Relaxed structures from a DFT study of N at the coincidence interface of Cu(111) with two sheets of graphene

They can include metastable forms and reference structures, such as a clean host or a free molecule. Learned potentials proposed many of the starting structures, and made any amorphous part.

A slab (C52Cu84N, net moment 0.9 μB), relaxed in r2SCAN+rVV10 with the first 38 atoms held:
137
Lattice="7.5521 4.3602 0 -7.5521 4.3602 0 0 0 31.86" pbc="T T F"
C -0.976 0.972 9.832
C 1.734 1.643 9.83
C 3.09 1.979 9.83
C -0.589 2.314 9.825
C 0.766 2.649 9.824
C -2.912 2.985 9.829
C -1.557 3.321 9.824
C 3.477 3.32 9.829
C -5.236 3.655 9.83
C 4.833 3.656 9.832
C -3.881 3.991 9.83
C 1.154 3.991 9.818
C 2.509 4.326 9.824
C -6.204 4.662 9.83
C -1.17 4.662 9.818
C 0.186 4.997 9.815
C 5.22 4.997 9.832
C -3.493 5.333 9.83
C -2.138 5.668 9.824
C 2.897 5.668 9.825
C 4.252 6.003 9.832
C 0.573 6.339 9.818
C 1.929 6.674 9.824
C -1.75 7.01 9.825
C -0.395 7.345 9.824
C -0.008 8.686 9.829
Cu -1.072 1.363 13.087
Cu 1.446 1.365 13.088
Cu -4.851 3.544 13.088
Cu -2.331 3.541 13.09
Cu 0.188 3.544 13.093
Cu 2.705 3.545 13.09
Cu 5.219 3.543 13.087
Cu -3.59 5.722 13.088
Cu -1.074 5.722 13.093
Cu 1.443 5.726 13.093
Cu 3.962 5.725 13.087
Cu 0.183 7.905 13.09
N -2.439 6.811 4.768
C -3.175 6.629 6.017
C -1.704 6.991 6.015
C 3.44 3.306 6.349
C 6.196 3.989 6.338
C -3.521 5.27 6.337
C -0.766 5.954 6.349
C -2.545 4.293 6.384
C -1.174 4.635 6.397
C 3.848 4.625 6.399
C 5.219 4.966 6.386
C 1.723 1.611 6.523
C -1.953 1.948 6.49
C -0.6 2.287 6.536
C -4.278 2.613 6.537
C -2.925 2.952 6.49
C 2.112 2.957 6.514
C -0.213 3.628 6.533
C -4.859 4.96 6.498
C 2.887 5.631 6.534
C 0.562 6.303 6.513
C 0.951 7.648 6.524
C -0.019 8.66 6.498
C 0.373 1.284 6.557
C -5.251 3.616 6.557
C 1.14 3.962 6.571
C 1.534 5.298 6.572
Cu 0.185 0.637 15.125
Cu -3.592 2.816 15.125
Cu -1.074 2.816 15.126
Cu 1.445 2.817 15.126
Cu 3.962 2.816 15.125
Cu -4.85 4.997 15.125
Cu -2.333 4.996 15.127
Cu 0.185 4.997 15.129
Cu 2.703 4.997 15.126
Cu 5.22 4.997 15.124
Cu -1.074 7.177 15.126
Cu 1.443 7.178 15.126
Cu -2.328 2.093 17.175
Cu 0.19 2.093 17.176
Cu 2.708 2.093 17.176
Cu -6.104 4.273 17.176
Cu -3.587 4.273 17.176
Cu -1.069 4.273 17.177
Cu 1.449 4.273 17.177
Cu 3.966 4.273 17.175
Cu 6.483 4.273 17.176
Cu -2.327 6.453 17.176
Cu 0.19 6.453 17.177
Cu 2.707 6.453 17.176
Cu -1.07 1.366 19.233
Cu 1.448 1.366 19.233
Cu -4.846 3.546 19.233
Cu -2.329 3.546 19.233
Cu 0.189 3.546 19.233
Cu 2.707 3.546 19.233
Cu 5.224 3.546 19.233
Cu -3.587 5.726 19.233
Cu -1.07 5.726 19.233
Cu 1.448 5.726 19.233
Cu 3.965 5.726 19.233
Cu 0.189 7.906 19.233
Cu 0.189 0.639 21.29
Cu -3.587 2.819 21.29
Cu -1.07 2.819 21.29
Cu 1.448 2.819 21.29
Cu 3.965 2.819 21.29
Cu -4.846 4.999 21.29
Cu -2.328 4.999 21.29
Cu 0.189 4.999 21.291
Cu 2.706 4.999 21.29
Cu 5.224 4.999 21.29
Cu -1.07 7.179 21.29
Cu 1.447 7.179 21.29
Cu -2.324 2.095 23.342
Cu 0.194 2.095 23.342
Cu 2.711 2.095 23.342
Cu -6.1 4.275 23.342
Cu -3.582 4.275 23.342
Cu -1.065 4.275 23.342
Cu 1.452 4.275 23.342
Cu 3.97 4.275 23.342
Cu 6.487 4.275 23.342
Cu -2.324 6.455 23.342
Cu 0.194 6.455 23.342
Cu 2.711 6.455 23.342
Cu -1.066 1.368 25.38
Cu 1.451 1.368 25.38
Cu -4.842 3.548 25.38
Cu -2.325 3.548 25.38
Cu 0.193 3.548 25.38
Cu 2.71 3.548 25.38
Cu 5.228 3.548 25.38
Cu -3.583 5.728 25.38
Cu -1.066 5.728 25.38
Cu 1.451 5.728 25.38
Cu 3.969 5.728 25.38
Cu 0.193 7.908 25.38
